Relaxed structures: Li2TlI3

Hydrostatic pressure was applied to Li2TlI3. The atoms and the lattice relaxed at each pressure.

Li2TlI3 (P-4m2), relaxed in vdW-DF3-opt1 (Quantum ESPRESSO):
{"group": "P-4m2", "cell": {"a": 4.284, "c": 10.771}, "sites": [["I", "1d", 0, 0, 0.5], ["I", "2f", 0.5, 0.5, 0.1865], ["Li", "2g", 0, 0.5, 0.3459], ["Tl", "1a", 0, 0, 0]]}

Li2TlI3 (P-4m2), relaxed in SCAN (GPAW):
{"group": "P-4m2", "cell": {"a": 4.356, "c": 10.904}, "sites": [["I", "1d", 0, 0, 0.5], ["I", "2f", 0.5, 0.5, 0.1878], ["Li", "2g", 0, 0.5, 0.3466], ["Tl", "1a", 0, 0, 0]]}

Li2TlI3 (P-4m2), relaxed in LDA (SIESTA):
{"group": "P-4m2", "cell": {"a": 4.219, "c": 10.735}, "sites": [["I", "1d", 0, 0, 0.5], ["I", "2f", 0.5, 0.5, 0.1827], ["Li", "2g", 0, 0.5, 0.3451], ["Tl", "1a", 0, 0, 0]]}

Li2TlI3 (P-4m2), at 1 GPa, relaxed in r2SCAN (our DFT code):
{"group": "P-4m2", "cell": {"a": 4.29, "c": 10.737}, "sites": [["I", "1d", 0, 0, 0.5], ["I", "2f", 0.5, 0.5, 0.1888], ["Li", "2g", 0, 0.5, 0.3469], ["Tl", "1a", 0, 0, 0]]}

Li2TlI3 (P-4m2), at 1 GPa, relaxed in PBEsol (our DFT code):
{"group": "P-4m2", "cell": {"a": 4.201, "c": 10.639}, "sites": [["I", "1d", 0, 0, 0.5], ["I", "2f", 0.5, 0.5, 0.185], ["Li", "2g", 0, 0.5, 0.345], ["Tl", "1a", 0, 0, 0]]}

Li2TlI3 (P-4m2), at 1 GPa, relaxed in vdW-DF3-opt1 (Quantum ESPRESSO):
{"group": "P-4m2", "cell": {"a": 4.215, "c": 10.618}, "sites": [["I", "1d", 0, 0, 0.5], ["I", "2f", 0.5, 0.5, 0.1868], ["Li", "2g", 0, 0.5, 0.3459], ["Tl", "1a", 0, 0, 0]]}

Li2TlI3 (P-4m2), at 1 GPa, relaxed in SCAN (GPAW):
{"group": "P-4m2", "cell": {"a": 4.281, "c": 10.74}, "sites": [["I", "1d", 0, 0, 0.5], ["I", "2f", 0.5, 0.5, 0.188], ["Li", "2g", 0, 0.5, 0.3466], ["Tl", "1a", 0, 0, 0]]}

Li2TlI3 (P-4m2), at 1 GPa, relaxed in LDA (SIESTA):
{"group": "P-4m2", "cell": {"a": 4.157, "c": 10.582}, "sites": [["I", "1d", 0, 0, 0.5], ["I", "2f", 0.5, 0.5, 0.1836], ["Li", "2g", 0, 0.5, 0.3454], ["Tl", "1a", 0, 0, 0]]}

Li2TlI3 (P-4m2), at 2 GPa, relaxed in r2SCAN (our DFT code):
{"group": "P-4m2", "cell": {"a": 4.228, "c": 10.6}, "sites": [["I", "1d", 0, 0, 0.5], ["I", "2f", 0.5, 0.5, 0.1889], ["Li", "2g", 0, 0.5, 0.3468], ["Tl", "1a", 0, 0, 0]]}

Li2TlI3 (P-4m2), at 2 GPa, relaxed in PBEsol (our DFT code):
{"group": "P-4m2", "cell": {"a": 4.143, "c": 10.511}, "sites": [["I", "1d", 0, 0, 0.5], ["I", "2f", 0.5, 0.5, 0.1853], ["Li", "2g", 0, 0.5, 0.3451], ["Tl", "1a", 0, 0, 0]]}

Li2TlI3 (P-4m2), at 2 GPa, relaxed in vdW-DF3-opt1 (Quantum ESPRESSO):
{"group": "P-4m2", "cell": {"a": 4.159, "c": 10.491}, "sites": [["I", "1d", 0, 0, 0.5], ["I", "2f", 0.5, 0.5, 0.1871], ["Li", "2g", 0, 0.5, 0.3459], ["Tl", "1a", 0, 0, 0]]}

Li2TlI3 (P-4m2), at 2 GPa, relaxed in SCAN (GPAW):
{"group": "P-4m2", "cell": {"a": 4.221, "c": 10.606}, "sites": [["I", "1d", 0, 0, 0.5], ["I", "2f", 0.5, 0.5, 0.1882], ["Li", "2g", 0, 0.5, 0.3465], ["Tl", "1a", 0, 0, 0]]}

Li2TlI3 (P-4m2), at 2 GPa, relaxed in LDA (SIESTA):
{"group": "P-4m2", "cell": {"a": 4.107, "c": 10.454}, "sites": [["I", "1d", 0, 0, 0.5], ["I", "2f", 0.5, 0.5, 0.1843], ["Li", "2g", 0, 0.5, 0.3457], ["Tl", "1a", 0, 0, 0]]}

Li2TlI3 (P-4m2), at 3 GPa, relaxed in r2SCAN (our DFT code):
{"group": "P-4m2", "cell": {"a": 4.176, "c": 10.483}, "sites": [["I", "1d", 0, 0, 0.5], ["I", "2f", 0.5, 0.5, 0.1891], ["Li", "2g", 0, 0.5, 0.3468], ["Tl", "1a", 0, 0, 0]]}

Li2TlI3 (P-4m2), at 3 GPa, relaxed in PBEsol (our DFT code):
{"group": "P-4m2", "cell": {"a": 4.095, "c": 10.401}, "sites": [["I", "1d", 0, 0, 0.5], ["I", "2f", 0.5, 0.5, 0.1857], ["Li", "2g", 0, 0.5, 0.3452], ["Tl", "1a", 0, 0, 0]]}

Li2TlI3 (P-4m2), at 3 GPa, relaxed in vdW-DF3-opt1 (Quantum ESPRESSO):
{"group": "P-4m2", "cell": {"a": 4.112, "c": 10.383}, "sites": [["I", "1d", 0, 0, 0.5], ["I", "2f", 0.5, 0.5, 0.1875], ["Li", "2g", 0, 0.5, 0.346], ["Tl", "1a", 0, 0, 0]]}

Li2TlI3 (P-4m2), at 3 GPa, relaxed in SCAN (GPAW):
{"group": "P-4m2", "cell": {"a": 4.171, "c": 10.491}, "sites": [["I", "1d", 0, 0, 0.5], ["I", "2f", 0.5, 0.5, 0.1883], ["Li", "2g", 0, 0.5, 0.3465], ["Tl", "1a", 0, 0, 0]]}

Li2TlI3 (P-4m2), at 3 GPa, relaxed in LDA (SIESTA):
{"group": "P-4m2", "cell": {"a": 4.064, "c": 10.345}, "sites": [["I", "1d", 0, 0, 0.5], ["I", "2f", 0.5, 0.5, 0.185], ["Li", "2g", 0, 0.5, 0.3459], ["Tl", "1a", 0, 0, 0]]}

Li2TlI3 (P-4m2), at 4 GPa, relaxed in r2SCAN (our DFT code):
{"group": "P-4m2", "cell": {"a": 4.132, "c": 10.382}, "sites": [["I", "1d", 0, 0, 0.5], ["I", "2f", 0.5, 0.5, 0.1893], ["Li", "2g", 0, 0.5, 0.3468], ["Tl", "1a", 0, 0, 0]]}

Li2TlI3 (P-4m2), at 4 GPa, relaxed in PBEsol (our DFT code):
{"group": "P-4m2", "cell": {"a": 4.053, "c": 10.305}, "sites": [["I", "1d", 0, 0, 0.5], ["I", "2f", 0.5, 0.5, 0.1861], ["Li", "2g", 0, 0.5, 0.3453], ["Tl", "1a", 0, 0, 0]]}

Li2TlI3 (P-4m2), at 4 GPa, relaxed in vdW-DF3-opt1 (Quantum ESPRESSO):
{"group": "P-4m2", "cell": {"a": 4.071, "c": 10.287}, "sites": [["I", "1d", 0, 0, 0.5], ["I", "2f", 0.5, 0.5, 0.1878], ["Li", "2g", 0, 0.5, 0.3461], ["Tl", "1a", 0, 0, 0]]}

Li2TlI3 (P-4m2), at 4 GPa, relaxed in SCAN (GPAW):
{"group": "P-4m2", "cell": {"a": 4.128, "c": 10.391}, "sites": [["I", "1d", 0, 0, 0.5], ["I", "2f", 0.5, 0.5, 0.1885], ["Li", "2g", 0, 0.5, 0.3465], ["Tl", "1a", 0, 0, 0]]}

Li2TlI3 (P-4m2), at 4 GPa, relaxed in LDA (SIESTA):
{"group": "P-4m2", "cell": {"a": 4.027, "c": 10.251}, "sites": [["I", "1d", 0, 0, 0.5], ["I", "2f", 0.5, 0.5, 0.1855], ["Li", "2g", 0, 0.5, 0.3461], ["Tl", "1a", 0, 0, 0]]}
